Relaxed surfaces of PrMgSn (Pnma)

Miller indices refer to the conventional cell with roughly a = 7.7 Å, b = 4.7 Å, c = 9.1 Å. A slab's termination, or an adsorbate's site, needn't be the most stable one. Unless it was free, the lattice is the bulk crystal's, which may come from another functional.

A (210) slab with N added as an adsorbate (12 Mg, 1 N, 12 Pr and 12 Sn atoms), relaxed in RPBE with the first 20 atoms held:
37
Lattice="9.2801 0 0 0 12.2334 0 0 0 23.3079" pbc="T T F"
Sn 5.801 0.403 6.599
Sn 8.119 6.52 6.599
Pr 7.498 3.334 6.927
Pr 6.422 9.451 6.927
Mg 5.191 5.868 7.23
Mg 8.729 11.985 7.23
Mg 4.11 2.804 7.421
Mg 0.53 8.92 7.421
Pr 1.635 5.44 7.926
Pr 3.005 11.557 7.926
Sn 1.071 2.118 8.086
Sn 3.569 8.235 8.086
Sn 5.805 4.038 9.66
Sn 8.115 10.155 9.66
Pr 6.314 0.798 9.865
Pr 7.606 6.914 9.865
Mg 8.733 3.416 10.312
Mg 5.187 9.533 10.312
Mg 0.547 0.203 10.496
Mg 4.093 6.32 10.496
Pr 2.952 2.84 10.987
Pr 1.684 8.928 10.983
Sn 1.22 5.703 11.131
Sn 3.475 11.835 11.156
Sn 8.183 1.401 12.69
Sn 5.592 7.689 12.688
Pr 7.592 10.401 12.871
Pr 6.459 4.35 13.192
Mg 5.132 0.798 13.448
Mg 8.655 7.026 13.421
Mg 0.482 3.786 13.594
Mg 4.037 10.01 13.629
Pr 1.754 0.296 13.906
Pr 2.82 6.393 13.9
N 8.325 5.14 13.974
Sn 1.121 9.36 14.229
Sn 3.389 3.208 14.269

A (210) slab with N added as an adsorbate (12 Mg, 1 N, 12 Pr and 12 Sn atoms), relaxed in RPBE with the first 20 atoms held:
37
Lattice="9.2801 0 0 0 12.2334 0 0 0 23.3079" pbc="T T F"
Sn 5.801 0.403 6.599
Sn 8.119 6.52 6.599
Pr 7.498 3.334 6.927
Pr 6.422 9.451 6.927
Mg 5.191 5.868 7.23
Mg 8.729 11.985 7.23
Mg 4.11 2.804 7.421
Mg 0.53 8.92 7.421
Pr 1.635 5.44 7.926
Pr 3.005 11.557 7.926
Sn 1.071 2.118 8.086
Sn 3.569 8.235 8.086
Sn 5.805 4.038 9.66
Sn 8.115 10.155 9.66
Pr 6.314 0.798 9.865
Pr 7.606 6.914 9.865
Mg 8.733 3.416 10.312
Mg 5.187 9.533 10.312
Mg 0.547 0.203 10.496
Mg 4.093 6.32 10.496
Pr 2.96 2.8 11.003
Pr 1.652 8.96 10.966
Sn 3.45 11.811 11.096
Sn 1.15 5.706 11.166
Sn 8.346 1.533 12.707
Sn 5.793 7.544 12.702
Pr 6.396 4.335 12.871
Mg 5.371 1.099 13.192
Pr 7.18 10.646 13.322
Mg 4.057 9.665 13.421
Mg 8.784 6.969 13.451
Mg 0.631 3.836 13.675
Pr 2.85 6.393 13.9
N 4.983 11.439 14.054
Sn 3.602 3.292 14.233
Pr 2.734 0.001 14.326
Sn 1.167 9.328 14.252

A (210) slab with N added as an adsorbate (12 Mg, 1 N, 12 Pr and 12 Sn atoms), relaxed in RPBE with the first 20 atoms held:
37
Lattice="9.2801 0 0 0 12.2334 0 0 0 23.3079" pbc="T T F"
Sn 5.801 0.403 6.599
Sn 8.119 6.52 6.599
Pr 7.498 3.334 6.927
Pr 6.422 9.451 6.927
Mg 5.191 5.868 7.23
Mg 8.729 11.985 7.23
Mg 4.11 2.804 7.421
Mg 0.53 8.92 7.421
Pr 1.635 5.44 7.926
Pr 3.005 11.557 7.926
Sn 1.071 2.118 8.086
Sn 3.569 8.235 8.086
Sn 5.805 4.038 9.66
Sn 8.115 10.155 9.66
Pr 6.314 0.798 9.865
Pr 7.606 6.914 9.865
Mg 8.733 3.416 10.312
Mg 5.187 9.533 10.312
Mg 0.547 0.203 10.496
Mg 4.093 6.32 10.496
Pr 1.65 8.942 10.955
Pr 3.026 2.798 11.197
Sn 1.199 5.686 11.169
Sn 3.426 11.754 11.162
Sn 8.257 1.457 12.711
Sn 5.668 7.587 12.738
N 4.55 2.729 12.92
Pr 6.214 4.211 12.945
Pr 7.615 10.385 12.875
Mg 5.169 0.786 13.387
Mg 8.722 6.92 13.418
Mg 0.509 3.864 13.611
Mg 4.055 9.944 13.587
Pr 2.789 6.414 13.939
Pr 1.726 0.181 13.966
Sn 1.126 9.283 14.26
Sn 3.271 3.123 14.761

A (210) slab with N added as an adsorbate (12 Mg, 1 N, 12 Pr and 12 Sn atoms), relaxed in RPBE with the first 20 atoms held:
37
Lattice="9.2801 0 0 0 12.2334 0 0 0 23.3079" pbc="T T F"
Sn 5.801 0.403 6.599
Sn 8.119 6.52 6.599
Pr 7.498 3.334 6.927
Pr 6.422 9.451 6.927
Mg 5.191 5.868 7.23
Mg 8.729 11.985 7.23
Mg 4.11 2.804 7.421
Mg 0.53 8.92 7.421
Pr 1.635 5.44 7.926
Pr 3.005 11.557 7.926
Sn 1.071 2.118 8.086
Sn 3.569 8.235 8.086
Sn 5.805 4.038 9.66
Sn 8.115 10.155 9.66
Pr 6.314 0.798 9.865
Pr 7.606 6.914 9.865
Mg 8.733 3.416 10.312
Mg 5.187 9.533 10.312
Mg 0.547 0.203 10.496
Mg 4.093 6.32 10.496
Pr 2.954 2.822 10.978
Sn 1.16 5.731 11.156
Sn 3.57 11.822 11.169
Pr 1.629 9.075 11.266
Sn 8.172 1.549 12.697
Sn 5.756 7.582 12.744
Pr 6.27 4.275 12.883
N 0.64 10.465 12.903
Pr 7.654 10.464 12.861
Mg 5.146 0.805 13.459
Mg 8.73 6.784 13.514
Mg 0.551 3.823 13.618
Mg 4.212 9.944 13.716
Pr 1.687 0.057 13.855
Pr 2.892 6.299 13.877
Sn 3.492 3.181 14.205
Sn 1.25 9.131 14.647

A (210) slab (12 Mg, 12 Pr and 12 Sn atoms), relaxed in RPBE with the first 20 atoms held:
36
Lattice="9.2801 0 0 0 12.2334 0 0 0 23.3079" pbc="T T F"
Sn 5.801 0.403 6.599
Sn 8.119 6.52 6.599
Pr 7.498 3.334 6.927
Pr 6.422 9.451 6.927
Mg 5.191 5.868 7.23
Mg 8.729 11.985 7.23
Mg 4.11 2.804 7.421
Mg 0.53 8.92 7.421
Pr 1.635 5.44 7.926
Pr 3.005 11.557 7.926
Sn 1.071 2.118 8.086
Sn 3.569 8.235 8.086
Sn 5.805 4.038 9.66
Sn 8.115 10.155 9.66
Pr 6.314 0.798 9.865
Pr 7.606 6.914 9.865
Mg 8.733 3.416 10.312
Mg 5.187 9.533 10.312
Mg 0.547 0.203 10.496
Mg 4.093 6.32 10.496
Pr 2.967 2.822 10.947
Pr 1.675 8.942 10.941
Sn 1.165 5.7 11.148
Sn 3.476 11.817 11.149
Sn 8.211 1.498 12.723
Sn 5.705 7.615 12.726
Pr 6.27 4.295 12.882
Pr 7.645 10.411 12.882
Mg 5.171 0.805 13.399
Mg 8.747 6.923 13.394
Mg 0.545 3.865 13.582
Mg 4.091 9.981 13.588
Pr 1.783 0.276 13.887
Pr 2.854 6.388 13.892
Sn 3.474 3.212 14.209
Sn 1.162 9.33 14.206
